Relaxed structures from a DFT study of P on In's site in InP (F-43m)

They can include metastable forms and reference structures, such as a clean host or a free molecule. Learned potentials proposed many of the starting structures, and made any amorphous part.

A periodic cell (In255P257), relaxed in r2SCAN:
512
Lattice="0 0 23.6271 23.6271 0 0 0 23.6271 0" pbc="T T T"
In 11.81 0 0
In 14.764 2.952 -0.001
In 11.813 5.906 -0.001
In 17.758 5.872 0.001
In 14.78 8.847 0.001
In 0 11.811 0
In 5.906 11.813 -0.001
In 11.813 11.814 0.002
In 17.721 11.81 0.001
In 2.951 14.765 -0.001
In 8.846 14.781 0.001
In 14.763 14.764 0.002
In 20.67 14.762 0.002
In 11.809 17.721 0.001
In 17.71 17.711 0.009
In 23.612 17.708 0.015
In 5.871 17.758 0.001
In 20.646 20.646 0.022
In 14.761 20.67 0.002
In 17.707 23.612 0.015
P 22.859 22.859 0.768
P 22.227 1.302 1.4
P 4.413 1.51 1.429
P 1.51 4.414 1.429
P 1.302 22.228 1.4
P 10.334 1.479 1.473
P 16.238 1.475 1.479
P 7.381 4.432 1.47
P 13.289 4.43 1.476
P 19.257 4.366 1.46
P 4.431 7.382 1.47
P 10.336 7.383 1.475
P 16.267 7.359 1.469
P 22.156 7.379 1.471
P 1.478 10.334 1.473
P 7.382 10.336 1.475
P 13.295 10.329 1.473
P 19.199 10.332 1.475
P 4.429 13.29 1.476
P 10.328 13.295 1.473
P 16.24 13.285 1.477
P 22.149 13.287 1.477
P 1.475 16.238 1.479
P 13.284 16.241 1.477
P 19.188 16.233 1.481
P 7.359 16.268 1.469
P 10.332 19.2 1.475
P 16.232 19.189 1.481
P 22.135 19.172 1.492
P 4.366 19.258 1.46
P 13.287 22.15 1.477
P 19.172 22.135 1.492
P 7.379 22.156 1.471
In 8.856 0.003 2.949
In 2.91 0.069 2.887
In 0.068 2.91 2.887
In 17.727 2.946 2.946
In 5.893 2.952 2.933
In 2.952 5.894 2.933
In 8.857 5.905 2.949
In 14.771 5.904 2.949
In 20.689 5.888 2.938
In 17.728 8.849 2.949
In 0.002 8.856 2.949
In 5.904 8.857 2.949
In 5.903 14.772 2.949
In 2.946 17.728 2.946
In 8.848 17.728 2.949
In 5.887 20.689 2.938
In 14.761 -0.002 2.957
In 11.81 2.953 2.951
In 11.814 8.858 2.951
In 2.953 11.811 2.951
In 8.857 11.814 2.951
In 14.765 11.807 2.954
In 20.673 11.809 2.953
In 11.806 14.766 2.954
In 17.713 14.758 2.958
In 23.624 14.762 2.957
In 14.757 17.713 2.958
In 20.66 17.701 2.967
In 23.605 20.646 2.981
In 11.809 20.674 2.953
In 17.7 20.66 2.967
In 20.646 23.605 2.981
P 1.468 1.468 4.446
P 7.37 1.478 4.417
P 13.287 1.477 4.43
P 19.183 1.475 4.443
P 4.428 4.428 4.423
P 10.332 4.428 4.428
P 16.251 4.426 4.421
P 22.167 4.366 4.369
P 1.477 7.37 4.417
P 7.382 7.382 4.427
P 13.292 7.379 4.426
P 19.209 7.365 4.418
P 4.427 10.333 4.428
P 10.336 10.337 4.426
P 16.247 10.327 4.426
P 22.152 10.332 4.427
P 1.476 13.287 4.43
P 7.379 13.293 4.426
P 13.287 13.288 4.428
P 19.195 13.284 4.432
P 10.326 16.248 4.426
P 16.238 16.239 4.433
P 22.146 16.233 4.438
P 4.425 16.252 4.421
P 1.474 19.184 4.443
P 7.364 19.209 4.418
P 13.283 19.195 4.432
P 19.188 19.189 4.438
P 16.232 22.146 4.438
P 4.366 22.167 4.369
P 10.332 22.153 4.427
P 22.135 22.135 4.455
In 5.871 -0.001 5.869
In 11.809 -0.001 5.906
In 8.85 2.949 5.9
In 20.681 2.946 5.899
In 2.957 2.957 5.906
In 14.77 2.951 5.901
In -0.002 5.872 5.869
In 5.904 5.905 5.901
In 11.813 5.903 5.903
In 17.725 5.902 5.902
In 20.677 8.849 5.899
In 2.949 8.851 5.9
In 8.859 8.859 5.903
In 14.768 8.855 5.905
In -0.001 11.81 5.906
In 5.903 11.813 5.903
In 11.811 11.812 5.906
In 17.719 11.805 5.907
In 2.951 14.771 5.901
In 8.855 14.768 5.905
In 14.762 14.762 5.909
In 20.668 14.758 5.914
In 5.901 17.726 5.902
In 11.804 17.72 5.907
In 17.713 17.713 5.914
In 23.617 17.711 5.916
In 2.946 20.681 5.899
In 8.848 20.678 5.899
In 14.757 20.669 5.914
In 20.66 20.66 5.926
In 17.71 23.618 5.916
In 23.612 23.612 5.919
P 4.425 1.473 7.378
P 10.331 1.477 7.379
P 16.24 1.476 7.387
P 22.147 1.475 7.389
P 1.472 4.425 7.378
P 7.381 4.429 7.379
P 13.292 4.428 7.378
P 19.205 4.426 7.376
P 4.429 7.381 7.379
P 10.338 7.383 7.379
P 16.247 7.378 7.379
P 22.157 7.359 7.36
P 1.476 10.331 7.379
P 7.382 10.338 7.379
P 13.291 10.335 7.38
P 19.201 10.327 7.379
P 4.427 13.293 7.378
P 10.334 13.292 7.38
P 16.243 13.286 7.383
P 22.15 13.285 7.387
P 1.475 16.241 7.387
P 7.378 16.248 7.379
P 13.285 16.244 7.383
P 19.193 16.239 7.389
P 4.425 19.206 7.376
P 10.326 19.201 7.379
P 16.238 19.194 7.389
P 22.146 19.189 7.394
P 1.475 22.148 7.389
P 19.188 22.146 7.394
P 7.359 22.158 7.359
P 13.284 22.151 7.387
In 8.846 -0.001 8.846
In -0.002 8.847 8.846
In 2.951 0.001 8.863
In 14.763 -0.002 8.863
In 20.67 -0.002 8.865
In 0 2.952 8.863
In 5.905 2.951 8.855
In 11.813 2.951 8.855
In 17.725 2.951 8.856
In 2.95 5.906 8.855
In 8.86 5.906 8.855
In 14.769 5.903 8.857
In 20.678 5.904 8.855
In 5.906 8.861 8.855
In 11.814 8.859 8.857
In 17.722 8.855 8.859
In 2.951 11.813 8.855
In 8.858 11.814 8.857
In 14.766 11.811 8.861
In 20.673 11.807 8.861
In -0.002 14.764 8.863
In 5.903 14.77 8.857
In 11.81 14.767 8.861
In 17.717 14.762 8.865
In 2.951 17.726 8.856
In 8.855 17.722 8.859
In 14.762 17.718 8.865
In 20.668 17.713 8.869
In 5.903 20.678 8.855
In 11.806 20.673 8.861
In 17.713 20.669 8.869
In 23.624 20.67 8.865
P 1.477 1.477 10.339
P 7.381 1.476 10.333
P 13.289 1.477 10.338
P 19.197 1.477 10.34
P 4.429 4.429 10.331
P 10.339 4.431 10.332
P 16.248 4.428 10.334
P 22.151 4.43 10.337
P 1.476 7.382 10.333
P 7.384 7.385 10.331
P 13.293 7.383 10.333
P 19.201 7.379 10.334
P 4.43 10.34 10.332
P 10.338 10.338 10.333
P 16.246 10.335 10.335
P 22.154 10.329 10.332
P 1.477 13.29 10.338
P 7.382 13.294 10.333
P 13.29 13.291 10.336
P 19.199 13.288 10.339
P 4.427 16.249 10.334
P 10.334 16.247 10.335
P 16.243 16.244 10.341
P 22.15 16.241 10.343
P 1.476 19.197 10.34
P 7.379 19.201 10.334
P 13.287 19.199 10.339
P 19.195 19.195 10.344
P 22.149 22.15 10.34
P 4.429 22.151 10.337
P 10.328 22.154 10.332
P 16.24 22.151 10.343
In 0 0 11.817
In 5.906 0.002 11.814
In 11.813 -0.001 11.814
In 17.721 -0.001 11.817
In 2.955 2.956 11.814
In 8.863 2.953 11.808
In 14.771 2.951 11.814
In 20.675 2.953 11.816
In 0.001 5.906 11.814
In 5.907 5.908 11.807
In 11.816 5.906 11.81
In 17.724 5.903 11.814
In 2.952 8.863 11.808
In 8.861 8.862 11.81
In 14.769 8.859 11.813
In 20.676 8.858 11.813
In -0.002 11.814 11.814
In 5.906 11.817 11.81
In 11.814 11.814 11.813
In 17.721 11.812 11.815
In 2.951 14.772 11.814
In 8.858 14.77 11.813
In 14.766 14.767 11.816
In 20.673 14.766 11.821
In -0.001 17.721 11.817
In 5.903 17.725 11.814
In 11.811 17.721 11.815
In 17.719 17.72 11.822
In 2.953 20.676 11.816
In 8.857 20.676 11.813
In 14.765 20.673 11.821
In 20.673 20.674 11.818
P 4.432 1.479 13.29
P 10.338 1.477 13.288
P 16.248 1.477 13.296
P 22.153 1.479 13.293
P 1.479 4.432 13.29
P 7.388 4.433 13.283
P 13.295 4.431 13.287
P 19.199 4.428 13.294
P 4.432 7.389 13.283
P 10.341 7.386 13.285
P 16.248 7.383 13.289
P 22.152 7.383 13.291
P 1.477 10.339 13.288
P 7.386 10.342 13.285
P 13.293 10.338 13.289
P 19.2 10.337 13.291
P 4.43 13.296 13.287
P 10.338 13.294 13.289
P 16.246 13.292 13.292
P 22.154 13.295 13.298
P 1.476 16.248 13.296
P 7.382 16.248 13.289
P 13.291 16.247 13.292
P 19.201 16.248 13.3
P 4.427 19.199 13.294
P 10.336 19.201 13.291
P 16.247 19.201 13.3
P 22.152 19.2 13.295
P 1.478 22.154 13.293
P 7.382 22.152 13.291
P 13.295 22.154 13.298
P 19.199 22.152 13.295
In 2.953 0.007 14.771
In 8.86 0.003 14.767
In 14.78 -0.001 14.78
In 20.678 0.003 14.771
In 17.727 2.949 14.776
In 0.006 2.954 14.771
In 5.913 2.958 14.762
In 11.819 2.953 14.764
In 2.957 5.913 14.762
In 8.865 5.909 14.762
In 14.771 5.906 14.767
In 20.677 5.905 14.77
In 0.002 8.861 14.767
In 5.909 8.865 14.762
In 11.817 8.862 14.766
In 17.724 8.859 14.768
In 2.952 11.819 14.764
In 8.861 11.817 14.766
In 14.769 11.814 14.768
In 20.676 11.814 14.769
In -0.002 14.781 14.78
In 5.906 14.772 14.767
In 11.814 14.77 14.768
In 17.722 14.768 14.772
In 2.949 17.728 14.776
In 8.859 17.724 14.768
In 14.768 17.722 14.772
In 20.677 17.728 14.778
In 0.002 20.679 14.771
In 5.904 20.678 14.77
In 11.814 20.676 14.769
In 17.728 20.678 14.778
P 1.482 1.483 16.249
P 7.386 1.48 16.241
P 13.293 1.476 16.245
P 4.44 4.44 16.231
P 10.344 4.433 16.238
P 16.247 4.429 16.246
P 22.156 4.432 16.245
P 1.479 7.386 16.241
P 7.39 7.391 16.236
P 13.295 7.385 16.242
P 19.2 7.382 16.245
P 4.432 10.345 16.238
P 10.341 10.342 16.241
P 16.248 10.338 16.244
P 22.152 10.336 16.244
P 1.476 13.294 16.245
P 7.384 13.296 16.242
P 13.293 13.294 16.244
P 19.201 13.293 16.248
P 4.429 16.248 16.246
P 10.338 16.248 16.244
P 16.247 16.248 16.249
P 7.382 19.2 16.245
P 13.292 19.201 16.248
P 4.431 22.157 16.245
P 10.336 22.152 16.244
P 22.156 22.156 16.248
P 19.21 1.478 16.257
P 22.157 16.268 16.268
P 1.477 19.21 16.257
P 19.209 19.209 16.263
P 16.267 22.158 16.268
In 0.004 0.004 17.729
In 5.903 0.011 17.724
In 11.813 0.002 17.721
In 2.968 2.969 17.717
In 8.865 2.958 17.714
In 14.772 2.951 17.721
In 20.693 2.952 17.733
In 0.01 5.903 17.724
In 5.914 5.914 17.713
In 11.819 5.908 17.719
In 17.725 5.905 17.723
In 2.957 8.865 17.714
In 8.865 8.865 17.718
In 14.771 8.861 17.721
In 20.677 8.857 17.722
In 0.001 11.813 17.721
In 5.907 11.82 17.719
In 11.816 11.817 17.721
In 17.724 11.813 17.724
In 2.95 14.772 17.721
In 8.86 14.772 17.721
In 14.769 14.77 17.724
In 20.678 14.772 17.723
In 5.904 17.726 17.723
In 11.813 17.725 17.724
In 17.725 17.726 17.725
In 2.952 20.694 17.733
In 8.857 20.678 17.722
In 14.771 20.678 17.723
In 20.688 20.689 17.739
In 17.758 -0.001 17.755
In -0.002 17.758 17.755
P 4.435 1.491 19.191
P 10.337 1.479 19.195
P 16.248 1.473 19.202
P 22.197 1.51 19.213
P 1.49 4.436 19.191
P 7.395 4.44 19.187
P 13.296 4.429 19.198
P 19.204 4.428 19.199
P 4.44 7.396 19.187
P 10.344 7.389 19.194
P 16.247 7.381 19.198
P 22.156 7.382 19.195
P 1.479 10.337 19.195
P 7.388 10.345 19.194
P 13.295 10.34 19.196
P 19.199 10.333 19.2
P 4.429 13.296 19.198
P 10.339 13.296 19.196
P 16.248 13.293 19.2
P 22.151 13.29 19.198
P 1.472 16.249 19.202
P 7.381 16.248 19.198
P 13.292 16.249 19.2
P 19.205 16.252 19.201
P 4.428 19.204 19.199
P 10.332 19.199 19.2
P 16.251 19.206 19.201
P 1.51 22.198 19.213
P 7.381 22.157 19.195
P 13.289 22.151 19.198
P 22.167 19.258 19.261
P 19.257 22.167 19.261
In 8.856 0.007 20.673
In 14.764 0.001 20.676
In 2.895 0.134 20.732
In 20.74 0.069 20.717
In 0.134 2.895 20.732
In 5.91 2.969 20.658
In 11.812 2.956 20.672
In 17.721 2.957 20.67
In 2.968 5.91 20.658
In 8.864 5.913 20.669
In 14.772 5.906 20.676
In 20.693 5.894 20.675
In 0.006 8.856 20.673
In 5.913 8.865 20.669
In 11.819 8.863 20.674
In 17.727 8.851 20.678
In 2.955 11.813 20.672
In 8.863 11.819 20.674
In 14.771 11.813 20.676
In 20.676 11.811 20.674
In 0 14.764 20.675
In 5.905 14.772 20.676
In 11.813 14.772 20.676
In 17.725 14.771 20.676
In 2.957 17.721 20.67
In 8.85 17.728 20.678
In 14.77 17.726 20.676
In 20.681 17.728 20.681
In 0.068 20.74 20.717
In 5.893 20.694 20.675
In 11.81 20.676 20.674
In 17.727 20.681 20.681
P 7.378 1.483 22.144
P 4.435 4.436 22.136
P 10.337 4.432 22.148
P 22.197 4.414 22.117
P 1.482 7.378 22.144
P 7.386 7.386 22.147
P 19.21 7.37 22.15
P 4.432 10.337 22.148
P 10.338 10.339 22.15
P 22.153 10.334 22.148
P 13.289 13.29 22.15
P 7.37 19.21 22.15
P 4.413 22.198 22.117
P 10.334 22.154 22.148
P 13.287 1.477 22.15
P 19.181 1.468 22.159
P 16.248 4.425 22.154
P 13.293 7.382 22.151
P 16.248 10.331 22.15
P 1.477 13.288 22.15
P 7.381 13.294 22.151
P 19.197 13.287 22.15
P 4.425 16.249 22.154
P 10.331 16.249 22.15
P 16.24 16.241 22.151
P 22.147 16.238 22.152
P 1.468 19.182 22.159
P 13.287 19.197 22.15
P 19.183 19.184 22.152
P 16.238 22.148 22.152
P 1.33 1.33 22.297
P 22.227 22.228 22.325
In 2.895 2.895 23.493
In 5.898 0.005 23.623
In 20.74 2.91 23.558
In 8.856 2.954 23.62
In 0.004 5.898 23.623
In 5.903 5.903 23.616
In 2.953 8.856 23.62
In 8.86 8.86 23.624
In 20.678 8.856 23.625
In 2.91 20.741 23.558
In 8.856 20.679 23.625
